Relaxed point defects in Zn3Al2S6 (C2)

Each is one defect in a periodic cell, named by the atoms that it adds and removes. Nearby atoms may have rearranged, and its site needn't be the most stable one. Unless it was free, the lattice is the bulk crystal's, which may come from another functional.

One S vacancy (Al10S29Zn15, charge +2), loosely relaxed in r2SCAN:
54
Lattice="-6.0046 7.9414 0.0623 3.5334 7.9414 7.0116 8.4757 2.6471 -7.1361" pbc="T T T"
Al 6.121 5.289 -5.967
S 7.825 3.945 -5.479
Zn 3.606 7.911 -4.852
S 5.442 6.582 -4.189
S -0.494 9.178 -4.104
Zn 7.19 8.096 -3.561
Zn 1.319 10.712 -3.512
S 9.029 6.639 -3.069
S 3.048 3.944 -2.964
S 3.066 9.217 -2.953
Zn 4.896 10.565 -2.351
Zn 4.909 5.311 -2.281
Zn 4.866 15.832 -2.305
Zn -1.063 7.903 -2.194
S 0.686 6.525 -1.699
S 6.666 14.539 -1.743
S 6.625 9.263 -1.64
S 0.688 11.919 -1.642
Al 2.384 13.314 -1.251
Al 2.45 2.609 -1.177
Al 2.425 7.838 -1.247
Al 8.4 10.542 -1.229
S 10.213 9.322 -0.65
S 4.166 12.006 -0.616
S -1.75 4.014 -0.519
S 4.243 6.697 -0.539
S -1.785 9.299 -0.511
S 7.811 12.005 0.429
S 1.825 4.016 0.476
S -4.198 6.654 0.548
S 1.763 9.155 0.495
S 1.805 14.637 0.508
Al 2.939 10.934 0.834
Al 3.623 5.238 1.084
Al 3.64 15.844 1.076
Al -2.409 7.901 1.174
S 5.38 14.535 1.526
S -0.69 6.576 1.668
S -0.636 11.895 1.652
Zn 1.121 2.631 2.209
Zn 1.069 13.277 2.246
Zn 1.046 7.878 2.322
Zn 7.656 10.858 2.337
S 2.93 11.881 2.831
S 2.94 6.566 2.858
S -3.052 9.241 2.928
Zn 4.788 13.373 3.38
Zn -1.253 10.693 3.514
Zn 4.624 7.636 3.951
S 0.541 9.226 4.138
S 0.614 14.503 4.178
Zn 2.339 10.567 4.726
S 4.189 9.341 5.276
Al -0.045 13.141 5.941

One S vacancy (Al10S29Zn15, charge -2), relaxed in r2SCAN:
54
Lattice="-6.0046 7.9414 0.0623 3.5334 7.9414 7.0116 8.4757 2.6471 -7.1361" pbc="T T T"
Al 6.044 5.194 -5.942
S 7.85 3.962 -5.465
Zn 3.602 7.906 -4.813
S 5.445 6.573 -4.184
S 5.434 11.877 -4.166
S -0.351 9.171 -4.068
Zn 7.251 8.017 -3.558
Zn 1.318 10.706 -3.5
S 9.081 6.58 -2.952
S 3.107 3.989 -2.936
S 3.1 9.203 -2.905
Zn 4.861 5.333 -2.252
Zn -1.141 7.854 -2.254
Zn 4.913 10.569 -2.247
S 0.655 6.531 -1.683
S 6.691 9.248 -1.681
S 0.667 11.957 -1.668
S 6.67 14.543 -1.729
Al 2.39 2.623 -1.258
Al 2.338 7.884 -1.159
Al 8.438 10.561 -1.194
Al 2.441 13.178 -1.102
S 10.235 9.289 -0.645
S -1.868 3.964 -0.487
S 4.189 6.738 -0.495
S -1.851 9.288 -0.519
S 4.124 11.815 -0.469
S 1.526 9.287 0.398
S 1.819 3.968 0.507
S 1.851 14.626 0.543
S -4.216 6.658 0.586
S 7.835 11.806 0.573
Al 3.558 5.282 1.15
Al 3.684 15.833 1.131
Al -2.427 7.909 1.18
Al 3.408 10.331 1.231
S 5.404 14.49 1.581
S -0.711 6.585 1.697
S -0.676 11.936 1.661
Zn 1.12 7.879 2.212
Zn 1.126 2.648 2.276
Zn 7.068 10.098 2.25
Zn 1.037 13.328 2.345
Zn 4.948 9.182 2.697
S 2.954 6.624 2.839
S 2.847 11.977 2.863
Zn 4.771 13.268 3.448
Zn -1.201 10.7 3.532
S 0.573 9.215 4.138
S 0.506 14.597 4.177
Zn 2.426 10.623 4.728
Zn -3.527 13.272 4.751
S 4.254 9.31 5.032
Al -0.061 13.23 5.866

One S vacancy (Al10S29Zn15, charge +1, atomic moments summing to 0.3 μB), relaxed in r2SCAN:
54
Lattice="-6.0046 7.9414 0.0623 3.5334 7.9414 7.0116 8.4757 2.6471 -7.1361" pbc="T T T"
Al 6.09 5.286 -5.973
S 7.811 3.957 -5.502
Zn 3.572 7.94 -4.83
S 5.418 6.597 -4.21
S -0.592 9.209 -4.15
Zn 1.202 5.453 -3.565
Zn 7.213 8.064 -3.568
Zn 1.258 10.709 -3.551
S 3.024 3.971 -2.957
S 9.021 6.588 -3.013
S 3.041 9.249 -2.948
Zn 4.918 5.311 -2.305
Zn 4.89 10.585 -2.323
Zn 4.861 15.825 -2.311
Zn -1.108 7.923 -2.23
S 0.668 6.613 -1.657
S 6.636 9.258 -1.672
S 0.646 11.881 -1.672
S 6.664 14.548 -1.745
Al 8.395 10.553 -1.253
Al 2.431 2.621 -1.18
Al 2.41 7.924 -1.181
Al 2.389 13.188 -1.183
S 10.192 9.312 -0.659
S 4.215 6.691 -0.558
S 4.203 11.961 -0.583
S -1.786 4.023 -0.522
S -1.81 9.297 -0.512
S 7.79 12.003 0.409
S 1.806 4.012 0.491
S 1.869 9.308 0.533
S 1.791 14.61 0.488
S -4.203 6.658 0.551
Al 3.613 5.244 1.083
Al 3.674 10.559 1.126
Al 3.599 15.84 1.07
Al -2.408 7.896 1.179
S -0.656 11.89 1.64
S 5.345 14.558 1.574
S -0.667 6.603 1.683
Zn 1.105 2.631 2.241
Zn 1.085 7.951 2.245
Zn 1.119 13.199 2.198
Zn 7.382 10.778 2.253
S 2.928 6.57 2.853
S -3.056 9.239 2.927
S 2.964 11.9 2.865
Zn -1.254 10.697 3.51
Zn 4.657 7.752 3.779
S 0.553 9.243 4.127
S 0.593 14.505 4.117
Zn 2.371 10.598 4.719
S 4.189 9.315 5.29
Al -0.063 13.177 5.909

One S vacancy (Al10S29Zn15, charge -1, atomic moments summing to 0.5 μB), relaxed in r2SCAN:
54
Lattice="-6.0046 7.9414 0.0623 3.5334 7.9414 7.0116 8.4757 2.6471 -7.1361" pbc="T T T"
Al 6.032 5.218 -5.949
S 7.823 3.965 -5.484
Zn 3.594 7.913 -4.82
S 5.433 6.572 -4.184
S 5.428 11.874 -4.174
S -0.486 9.197 -4.113
Zn 7.252 8.01 -3.559
Zn 1.226 5.366 -3.543
Zn 1.266 10.692 -3.535
S 9.078 6.568 -2.961
S 3.083 3.964 -2.937
S 3.056 9.213 -2.925
Zn 4.892 5.303 -2.269
Zn -1.143 7.864 -2.254
Zn 4.9 10.546 -2.292
S 0.654 6.565 -1.662
S 6.663 9.226 -1.679
S 0.674 11.911 -1.667
S 6.658 14.555 -1.727
Al 2.404 2.615 -1.204
Al 2.371 7.886 -1.164
Al 8.408 10.543 -1.214
Al 2.438 13.162 -1.123
S 10.207 9.29 -0.648
S -1.865 3.973 -0.5
S 4.199 6.699 -0.521
S -1.822 9.288 -0.504
S 4.177 11.832 -0.494
S 1.818 3.983 0.512
S 1.691 9.289 0.469
S 7.788 11.847 0.53
S 1.833 14.587 0.534
S -4.205 6.653 0.575
Al 3.639 15.832 1.114
Al 3.576 5.278 1.161
Al -2.417 7.899 1.186
Al 3.533 10.416 1.219
S 5.371 14.516 1.598
S -0.694 6.583 1.7
S -0.671 11.909 1.661
Zn 1.127 7.869 2.24
Zn 7.042 10.326 2.223
Zn 1.115 2.637 2.266
Zn 1.054 13.277 2.327
S 2.99 6.646 2.848
Zn 4.974 9.108 2.843
S 2.895 11.927 2.882
Zn -1.221 10.7 3.542
S 0.563 9.212 4.143
S 0.522 14.597 4.134
Zn -3.535 13.277 4.747
Zn 2.419 10.583 4.758
S 4.263 9.276 5.1
Al -0.071 13.236 5.846

One Zn vacancy (Al10S30Zn14, charge -2), relaxed in r2SCAN:
54
Lattice="-6.0046 7.9414 0.0623 3.5334 7.9414 7.0116 8.4757 2.6471 -7.1361" pbc="T T T"
Al 6.117 5.202 -5.936
S 7.849 4.019 -5.466
Zn 3.578 7.945 -4.797
S 5.41 6.595 -4.212
S -0.579 9.246 -4.121
Zn 7.304 7.984 -3.567
Zn 1.254 10.816 -3.597
Zn 1.26 5.395 -3.527
S 9.038 6.539 -3.027
S 3.057 3.937 -2.938
S 3.037 9.272 -2.929
Zn 4.939 10.638 -2.393
Zn 4.903 5.292 -2.328
Zn 4.8 15.802 -2.336
Zn -1.124 7.936 -2.243
S 6.655 14.563 -1.755
S 0.663 6.622 -1.671
S 6.661 9.265 -1.732
S 0.65 11.909 -1.638
Al 2.421 7.916 -1.192
Al 8.397 10.558 -1.227
Al 2.402 13.247 -1.216
Al 2.403 2.659 -1.098
S 4.212 6.677 -0.579
S 10.196 9.308 -0.642
S 4.174 11.947 -0.581
S -1.83 3.994 -0.511
S -1.81 9.293 -0.505
S 7.782 11.965 0.442
S 1.831 3.994 0.538
S 1.82 9.29 0.516
S 1.825 14.603 0.535
S -4.178 6.647 0.59
Al 3.561 5.222 1.069
Al 3.598 10.566 1.102
Al 3.598 15.878 1.121
Al -2.4 7.94 1.243
S 5.334 9.266 1.614
S 5.334 14.566 1.61
S -0.664 6.595 1.679
S -0.654 11.923 1.678
Zn 7.124 10.581 2.183
Zn 1.118 7.894 2.261
Zn 1.111 13.226 2.258
S 2.97 6.582 2.874
S -3.087 9.278 2.901
S 2.966 11.889 2.881
Zn 4.752 8.045 3.49
Zn -1.312 10.643 3.497
S 0.578 9.229 4.137
S 0.569 14.527 4.147
Zn 2.422 10.56 4.777
S 4.21 9.269 5.348
Al -0.08 13.188 5.914

One Zn vacancy (Al10S30Zn14, charge -1, atomic moments summing to 0.7 μB), loosely relaxed in r2SCAN:
54
Lattice="-6.0046 7.9414 0.0623 3.5334 7.9414 7.0116 8.4757 2.6471 -7.1361" pbc="T T T"
Al 6.063 5.288 -5.95
S 7.879 4.125 -5.341
Zn 3.578 7.933 -4.81
S 5.42 6.597 -4.181
S -0.571 9.235 -4.139
Zn 7.297 8.025 -3.578
Zn 1.231 10.708 -3.561
Zn 1.255 5.394 -3.525
S 9.009 6.533 -3.048
S 3.047 3.931 -2.938
S 3.051 9.259 -2.939
Zn 4.944 10.643 -2.394
Zn 4.825 15.8 -2.379
Zn 4.871 5.284 -2.303
Zn -1.114 7.923 -2.234
S 6.65 14.552 -1.757
S 0.669 6.613 -1.666
S 6.658 9.262 -1.72
S 0.644 11.899 -1.666
Al 8.405 10.553 -1.259
Al 2.42 7.91 -1.186
Al 2.402 13.225 -1.21
Al 2.405 2.668 -1.083
S 4.222 6.689 -0.57
S 10.206 9.302 -0.648
S 4.178 11.944 -0.585
S -1.822 4.012 -0.521
S -1.81 9.292 -0.515
S 1.822 4.006 0.548
S 1.816 9.292 0.51
S 7.838 11.933 0.457
S 1.818 14.597 0.521
S -4.181 6.647 0.588
Al 3.567 5.222 1.065
Al 3.595 10.56 1.102
Al 3.605 15.846 1.109
Al -2.397 7.944 1.234
S 5.332 9.259 1.627
S 5.345 14.547 1.601
S -0.66 6.6 1.666
S -0.644 11.922 1.664
Zn 7.114 10.569 2.202
Zn 1.119 7.901 2.256
Zn 1.112 13.224 2.262
S 2.977 6.591 2.863
S -3.091 9.276 2.896
S 2.969 11.891 2.876
Zn 4.749 8.049 3.511
Zn -1.316 10.646 3.485
S 0.571 9.24 4.125
S 0.57 14.536 4.145
Zn 2.415 10.569 4.758
S 4.195 9.282 5.38
Al -0.091 13.195 5.901

One Al vacancy (Al9S30Zn15, charge -3), relaxed in r2SCAN:
54
Lattice="-6.0046 7.9414 0.0623 3.5334 7.9414 7.0116 8.4757 2.6471 -7.1361" pbc="T T T"
Al 6.089 5.298 -5.938
S 7.82 3.998 -5.448
Zn 3.606 7.988 -4.958
S 5.412 6.602 -4.187
S -0.564 9.244 -4.159
Zn 7.275 8.168 -3.662
Zn 1.212 5.436 -3.56
Zn 1.269 10.685 -3.537
S 3.003 3.997 -2.975
S 9.037 6.589 -2.964
S 3.058 9.227 -2.938
Zn 4.928 10.661 -2.394
Zn 4.885 5.268 -2.343
Zn 4.903 15.831 -2.323
Zn -1.166 8.002 -2.157
S 6.674 14.528 -1.754
S 0.644 6.635 -1.697
S 6.645 9.271 -1.701
S 0.673 11.914 -1.667
Al 8.39 10.566 -1.262
Al 2.502 2.579 -1.167
Al 2.39 7.914 -1.186
Al 2.416 13.208 -1.169
S 10.179 9.308 -0.663
S 4.176 6.642 -0.582
S -1.721 9.446 -0.586
S -1.835 3.992 -0.527
S 4.171 11.924 -0.544
S 1.821 3.996 0.504
S -4.228 6.671 0.53
S 1.827 9.263 0.542
S 7.839 11.946 0.465
S 1.809 14.597 0.527
Al 3.589 5.24 1.118
Al 3.588 10.528 1.125
Al 3.599 15.872 1.097
S -0.606 6.494 1.614
S 5.348 9.257 1.639
S 5.322 14.565 1.587
S -0.659 11.91 1.685
Zn 1.012 7.801 2.243
Zn 7.125 10.588 2.213
Zn 1.088 13.231 2.286
Zn -4.791 10.533 2.368
S 2.998 6.586 2.888
S -3.035 9.222 2.92
S 2.944 11.878 2.873
Zn 4.793 8.014 3.523
Zn -1.349 10.617 3.51
S 0.575 9.223 4.12
S 0.588 14.522 4.157
Zn 2.4 10.553 4.768
S 4.211 9.293 5.334
Al -0.127 13.24 5.987

One Al vacancy (Al9S30Zn15, charge -2, atomic moments summing to 0.6 μB), loosely relaxed in r2SCAN:
54
Lattice="-6.0046 7.9414 0.0623 3.5334 7.9414 7.0116 8.4757 2.6471 -7.1361" pbc="T T T"
Al 6.096 5.246 -5.953
S 7.84 3.964 -5.443
Zn 3.625 7.981 -4.932
S 5.41 6.545 -4.193
S -0.574 9.259 -4.17
Zn 1.217 5.449 -3.564
Zn 7.235 8.068 -3.636
Zn 1.257 10.68 -3.521
S 2.983 3.981 -2.977
S 9.036 6.603 -2.987
S 3.066 9.233 -2.943
Zn 4.923 10.666 -2.384
Zn 4.861 5.238 -2.325
Zn 4.895 15.858 -2.325
Zn -1.183 8.042 -2.177
S 0.619 6.653 -1.707
S 6.653 9.261 -1.736
S 0.663 11.911 -1.655
S 6.687 14.604 -1.703
Al 8.391 10.563 -1.263
Al 2.481 2.572 -1.172
Al 2.383 7.911 -1.204
Al 2.403 13.211 -1.174
S 10.19 9.32 -0.661
S 4.165 6.642 -0.583
S -1.728 9.458 -0.569
S -1.812 3.95 -0.539
S 4.167 11.933 -0.547
S 7.819 11.943 0.45
S 1.789 4.002 0.506
S 1.811 9.269 0.523
S 1.813 14.607 0.518
S -3.883 6.667 0.67
Al 3.573 5.24 1.106
Al 3.577 10.54 1.126
Al 3.598 15.881 1.098
S -0.676 6.454 1.579
S 5.327 9.247 1.612
S 5.341 14.592 1.581
S -0.673 11.931 1.706
Zn 0.97 7.858 2.221
Zn 7.102 10.58 2.201
Zn 1.097 13.239 2.277
Zn -4.782 10.513 2.355
S 2.922 6.598 2.856
S 2.945 11.882 2.884
S -3.007 9.251 2.953
Zn 4.767 8.021 3.495
Zn -1.349 10.679 3.554
S 0.555 9.227 4.109
S 0.578 14.538 4.149
Zn 2.43 10.515 4.752
S 4.213 9.236 5.356
Al -0.052 13.25 5.982

One interstitial S atom (Al10S31Zn15, charge -2), loosely relaxed in r2SCAN:
56
Lattice="-6.0046 7.9414 0.0623 3.5334 7.9414 7.0116 8.4757 2.6471 -7.1361" pbc="T T T"
Al 6.064 5.341 -5.928
S 7.745 3.989 -5.377
Zn 3.569 8.112 -4.803
Zn 3.472 13.166 -4.534
S -0.565 9.343 -4.276
S 5.4 6.673 -4.196
S 5.323 11.897 -3.75
Zn 7.124 8.241 -3.585
Zn 1.309 10.614 -3.444
S 3.065 4.007 -2.984
S 8.997 6.747 -2.934
S 2.982 9.105 -2.797
Zn -1.13 7.918 -2.555
Zn 4.938 5.328 -2.311
Zn 4.959 15.934 -2.27
S 0.566 6.579 -2.125
Zn 4.782 10.401 -2.114
S 0.687 11.934 -1.652
S 6.685 9.246 -1.563
S 6.737 14.655 -1.644
Al 2.507 2.498 -1.349
Al 8.395 10.643 -1.255
Al 2.399 13.255 -1.145
Al 2.253 7.372 -0.85
S -1.657 9.232 -0.834
S 10.194 9.394 -0.652
S 4.414 6.686 -0.551
S -1.781 4.1 -0.455
S 4.132 11.948 -0.479
S 7.804 12.053 0.431
S 1.521 5.624 0.528
S 1.769 9.201 0.48
S -4.23 6.873 0.593
S 1.838 14.615 0.57
S 2.487 2.845 0.83
Al 3.502 10.472 1.105
Al 3.63 15.909 1.055
Al 3.6 5.298 1.153
Al -2.639 8.519 1.188
S 5.418 14.65 1.442
S 5.335 9.302 1.622
S -1.045 7.004 1.798
S -0.658 11.899 1.752
Zn 1.159 7.564 2.022
Zn 7.108 10.649 2.125
Zn 1.107 13.197 2.277
S 2.934 11.839 2.842
S 3.107 6.67 3.029
Zn 4.805 13.283 3.171
Zn 4.799 8.118 3.519
Zn -1.245 10.694 3.656
S 0.578 9.25 4.126
S 0.543 14.541 4.11
Zn 2.338 10.63 4.781
S 4.159 9.342 5.316
Al -0.033 13.361 5.998

One interstitial S atom (Al10S31Zn15, charge -1, atomic moments summing to 0.7 μB), relaxed in r2SCAN:
56
Lattice="-6.0046 7.9414 0.0623 3.5334 7.9414 7.0116 8.4757 2.6471 -7.1361" pbc="T T T"
Al 6.093 5.293 -5.924
S 7.779 3.929 -5.426
Zn 3.576 7.965 -4.74
Zn 3.515 13.126 -4.646
S 5.397 6.572 -4.159
S -0.563 9.245 -4.155
S 5.401 11.889 -4.065
Zn 1.28 10.639 -3.479
Zn 7.112 8 -3.318
S 3.079 3.881 -2.892
S 9.012 6.607 -2.925
S 3.103 9.254 -2.846
Zn 4.917 5.255 -2.274
S 0.813 6.823 -2.253
Zn -1.194 7.86 -2.321
Zn 4.904 15.885 -2.305
Zn 4.931 10.57 -2.217
S 6.671 14.552 -1.737
S 0.688 11.88 -1.642
S 6.663 9.284 -1.482
Al 2.44 2.427 -1.198
Al 8.424 10.618 -1.235
Al 2.415 13.187 -1.115
Al 2.499 7.878 -0.986
S 4.468 6.743 -0.6
S 10.198 9.33 -0.637
S -1.774 4.056 -0.467
S -1.755 9.148 -0.517
S 4.248 12.012 -0.515
S 1.34 6.343 0.186
S 1.838 9.489 0.54
S 7.831 12.011 0.463
S 2.021 3.53 0.632
S -4.261 6.662 0.597
S 1.847 14.587 0.569
Al 3.377 5.39 0.934
Al 3.637 15.855 1.108
Al 3.626 10.616 1.155
Al -2.52 7.933 1.268
S 5.424 14.569 1.482
S -0.782 12.013 1.626
S 5.351 9.306 1.671
S -0.925 6.691 2.066
Zn 1.093 7.902 2.138
Zn 7.172 10.589 2.172
Zn 1.05 13.178 2.241
S 2.943 6.608 2.914
S 2.948 11.903 2.911
Zn 4.87 13.177 3.242
Zn 4.728 8.008 3.467
Zn -1.248 10.756 3.47
S 0.56 9.282 4.123
S 0.528 14.487 4.14
Zn 2.402 10.577 4.791
S 4.153 9.196 5.334
Al -0.08 13.197 5.944

One interstitial Zn atom (Al10S30Zn16, charge +2), loosely relaxed in r2SCAN:
56
Lattice="-6.0046 7.9414 0.0623 3.5334 7.9414 7.0116 8.4757 2.6471 -7.1361" pbc="T T T"
Al 6.083 5.265 -5.985
S 7.814 3.96 -5.485
Zn 3.57 7.934 -4.856
S 5.409 6.589 -4.22
S -0.568 9.241 -4.111
Zn 7.243 7.979 -3.705
Zn 1.251 5.43 -3.536
Zn 1.239 10.727 -3.549
S 9.035 6.597 -3.017
S 3.036 9.244 -2.956
S 3.037 3.952 -2.934
Zn 4.914 5.225 -2.399
Zn 4.805 10.65 -2.381
Zn 4.897 15.85 -2.31
Zn -1.105 7.923 -2.214
S 6.657 9.315 -1.824
S 6.656 14.539 -1.715
S 0.662 6.589 -1.646
S 0.649 11.886 -1.643
Al 2.408 2.611 -1.162
Al 2.339 7.961 -1.208
Al 8.457 10.613 -1.22
Al 2.402 13.176 -1.241
S 4.162 6.63 -0.607
S 10.188 9.305 -0.644
S 4.206 11.977 -0.577
S -1.798 4.022 -0.513
S -1.801 9.316 -0.504
Zn 5.995 7.976 -0.07
S 7.79 11.968 0.447
S 1.801 4.039 0.5
S 1.812 9.304 0.52
S 1.831 14.574 0.547
S -4.206 6.666 0.565
Al 3.539 10.61 1.092
Al 3.659 15.907 1.147
Al 3.597 5.209 1.174
Al -2.409 7.906 1.165
S -0.653 6.616 1.649
S 5.339 14.537 1.581
S 5.335 9.31 1.69
S -0.645 11.879 1.653
Zn 1.112 2.631 2.217
Zn 7.201 10.63 2.225
Zn 1.117 7.912 2.265
Zn 1.086 13.163 2.346
S 2.97 6.587 2.883
S -3.04 9.262 2.919
S 2.974 11.894 2.888
Zn 4.752 7.981 3.582
Zn -1.239 10.702 3.552
S 0.57 9.239 4.126
S 0.581 14.535 4.152
Zn 2.412 10.573 4.772
S 4.184 9.268 5.366
Al -0.074 13.19 5.915

One interstitial Al atom (Al11S30Zn15, charge +3), loosely relaxed in r2SCAN:
56
Lattice="-6.0046 7.9414 0.0623 3.5334 7.9414 7.0116 8.4757 2.6471 -7.1361" pbc="T T T"
Al 6.019 5.344 -5.997
S 7.867 4.017 -5.407
Zn 3.581 7.844 -4.674
S 5.491 6.603 -4.187
S -0.526 9.26 -4.127
S 5.47 11.903 -4.149
Zn 7.275 8.109 -3.586
Zn 1.253 5.425 -3.512
Zn 1.264 10.601 -3.393
S 9.066 6.625 -2.992
S 3.062 3.959 -2.936
S 3.106 9.246 -2.906
Zn 4.916 5.29 -2.288
Zn -1.059 7.933 -2.239
Zn 4.936 10.588 -2.245
S 6.711 9.252 -1.682
S 0.698 11.936 -1.658
S 6.683 14.544 -1.688
S 0.688 6.615 -1.642
Al 8.36 10.655 -1.272
Al 2.454 13.215 -1.151
Al 2.498 2.702 -1.138
Al 2.433 7.909 -1.138
S 10.257 9.334 -0.652
S 4.252 6.692 -0.571
S -1.772 4.074 -0.507
S -1.788 9.329 -0.513
S 4.248 11.986 -0.547
Al 0.023 0.072 0.007
S 1.816 4.06 0.509
S 1.815 9.338 0.504
S 7.84 11.963 0.475
S 1.844 14.656 0.501
S -4.2 6.692 0.615
Al 3.654 5.293 1.089
Al 3.615 10.569 1.107
Al -2.3 8.016 1.229
Al 3.637 15.794 1.211
S -0.658 6.606 1.642
S 5.371 9.278 1.59
S 5.402 14.524 1.589
S -0.626 11.924 1.661
Zn 1.116 7.947 2.197
Zn 7.132 10.565 2.218
Zn 1.149 13.246 2.223
Zn 1.283 2.741 2.308
S 2.963 6.613 2.854
S 2.993 11.922 2.866
Zn 4.809 7.967 3.337
Zn -1.202 10.747 3.529
S 0.592 9.257 4.111
S 0.594 14.569 4.132
Zn 2.32 10.689 4.687
Zn -3.512 13.164 4.701
S 4.186 9.302 5.293
Al -0.045 13.192 5.811

One interstitial Al atom (Al11S30Zn15, charge +2, atomic moments summing to 0.4 μB), loosely relaxed in r2SCAN:
56
Lattice="-6.0046 7.9414 0.0623 3.5334 7.9414 7.0116 8.4757 2.6471 -7.1361" pbc="T T T"
Al 6.075 5.281 -6.031
S 7.909 3.88 -5.607
Zn 3.594 7.829 -4.675
S 5.519 6.572 -4.228
S -0.56 9.251 -4.104
Zn 7.287 8.083 -3.604
Zn 1.258 5.433 -3.497
Zn 1.274 10.624 -3.521
S 9.074 6.601 -3.019
S 3.103 4.008 -2.942
S 3.08 9.242 -2.913
Zn 4.962 5.313 -2.307
Zn 4.906 10.589 -2.274
Zn -1.074 7.944 -2.205
S 6.656 9.24 -1.719
S 0.72 11.909 -1.719
S 6.666 14.553 -1.658
S 0.681 6.621 -1.626
Al 8.297 10.635 -1.253
Al 2.45 13.205 -1.176
Al 2.534 2.768 -1.13
Al 2.431 7.913 -1.137
S 4.248 6.684 -0.567
S 10.047 9.257 -0.609
S 4.246 11.984 -0.557
S -1.814 4.101 -0.499
S -1.782 9.346 -0.484
S 1.827 4.08 0.541
S 1.836 9.34 0.519
S 7.813 11.981 0.478
S 1.795 14.599 0.502
S -4.072 6.671 0.742
Al 3.657 5.304 1.123
Al 3.631 10.58 1.113
Al 3.556 15.781 1.222
Al -2.25 8.023 1.274
S 5.374 9.282 1.603
S 5.362 14.549 1.607
S -0.585 6.635 1.672
S -0.634 11.912 1.672
Zn 7.13 10.584 2.221
Zn 1.214 2.668 2.258
Zn 1.178 7.967 2.255
Zn 1.125 13.233 2.254
S 3 6.622 2.888
S 2.99 11.937 2.864
S -3 9.285 2.998
Zn 4.808 8.023 3.421
Zn -1.203 10.769 3.569
S 0.594 9.268 4.154
S 0.59 14.582 4.15
Zn 2.325 10.737 4.719
Zn -3.526 13.216 4.779
S 4.248 9.472 5.254
Al -0.111 13.268 5.869
Al -2.354 15.706 6.745

S in place of one Zn atom (Al10S31Zn14, charge +2), loosely relaxed in r2SCAN:
55
Lattice="-6.0046 7.9414 0.0623 3.5334 7.9414 7.0116 8.4757 2.6471 -7.1361" pbc="T T T"
Al 5.932 5.34 -5.977
S 7.807 4.027 -5.307
Zn 3.548 7.945 -4.858
S 5.42 6.617 -4.184
Zn 7.266 8.091 -3.602
S 1.231 10.93 -3.555
Zn 1.193 5.402 -3.541
S 2.996 3.906 -2.954
S 9.09 6.625 -3.007
S 3.246 9.154 -2.868
Zn 4.7 5.34 -2.385
Zn 5.006 10.572 -2.277
Zn -1.132 7.896 -2.229
S 0.697 11.956 -1.833
S 0.658 6.604 -1.663
S 6.722 9.208 -1.682
S 6.681 14.542 -1.75
Al 2.386 2.583 -1.161
Al 8.445 10.548 -1.249
Al 2.553 13.266 -1.171
Al 2.392 7.891 -1.136
S 4.213 6.645 -0.572
S 10.236 9.326 -0.597
S 4.221 11.926 -0.563
S -1.782 3.992 -0.488
S -1.804 9.307 -0.518
S 7.798 11.935 0.443
S 1.793 4.017 0.508
S 1.762 9.324 0.49
S 1.768 14.557 0.472
S -4.189 6.661 0.566
Al 3.612 5.244 1.124
Al 3.56 10.539 1.128
Al 3.571 15.819 1.079
Al -2.375 7.891 1.156
S -0.642 6.585 1.646
S 5.27 9.204 1.589
S -0.639 11.881 1.609
S 5.325 14.55 1.605
Zn 7.002 10.556 2.143
Zn 1.11 7.926 2.242
Zn 1.103 13.209 2.264
Zn -4.669 10.659 2.388
S 2.729 17.062 2.808
S 2.959 6.588 2.86
S 2.939 11.882 2.881
S -2.981 9.208 2.952
Zn 4.743 8.045 3.507
Zn -1.174 10.697 3.52
S 0.591 9.229 4.132
S 0.553 14.522 4.134
Zn 2.428 10.558 4.749
Zn -3.53 13.275 4.839
S 4.164 9.229 5.409
Al -0.055 13.19 5.908

S in place of one Zn atom (Al10S31Zn14, charge +1, atomic moments summing to 0.7 μB), loosely relaxed in r2SCAN:
55
Lattice="-6.0046 7.9414 0.0623 3.5334 7.9414 7.0116 8.4757 2.6471 -7.1361" pbc="T T T"
Al 5.939 5.357 -6
S 7.826 4.157 -5.361
Zn 3.521 7.935 -4.849
S 5.406 6.627 -4.206
S 5.48 11.837 -4.174
Zn 7.256 8.076 -3.603
S 1.218 11.099 -3.584
Zn 1.217 5.394 -3.547
S 3.02 3.902 -2.954
S 9.102 6.64 -2.998
S 3.202 9.093 -2.872
Zn 4.71 5.362 -2.374
Zn 4.944 10.504 -2.292
Zn -1.125 7.87 -2.241
S 0.695 12.067 -1.825
S 0.657 6.566 -1.655
S 6.721 9.213 -1.691
S 6.66 14.522 -1.736
Al 2.405 2.59 -1.165
Al 8.447 10.536 -1.234
Al 2.56 13.269 -1.165
Al 2.392 7.871 -1.15
S 10.238 9.315 -0.585
S 4.216 11.901 -0.576
S -1.811 4.018 -0.523
S 4.207 6.64 -0.544
S -1.804 9.288 -0.52
S 1.816 4.017 0.508
S 1.762 9.31 0.488
S 7.811 11.918 0.458
S 1.783 14.555 0.476
S -4.207 6.656 0.568
Al 3.624 5.241 1.134
Al 3.561 10.53 1.12
Al 3.576 15.807 1.104
Al -2.393 7.883 1.158
S -0.65 6.587 1.649
S 5.284 9.225 1.605
S -0.635 11.873 1.632
S 5.328 14.511 1.579
Zn 1.108 7.922 2.243
Zn 7.075 10.513 2.172
Zn 1.105 13.216 2.265
Zn -4.674 10.664 2.387
S 2.77 17.006 2.822
S 2.962 6.594 2.867
S 2.944 11.882 2.87
Zn 4.748 8.054 3.508
Zn -1.183 10.681 3.534
S 0.598 9.22 4.142
S 0.536 14.516 4.137
Zn 2.428 10.571 4.742
Zn -3.529 13.277 4.845
S 4.168 9.251 5.408
Al -0.093 13.195 5.891
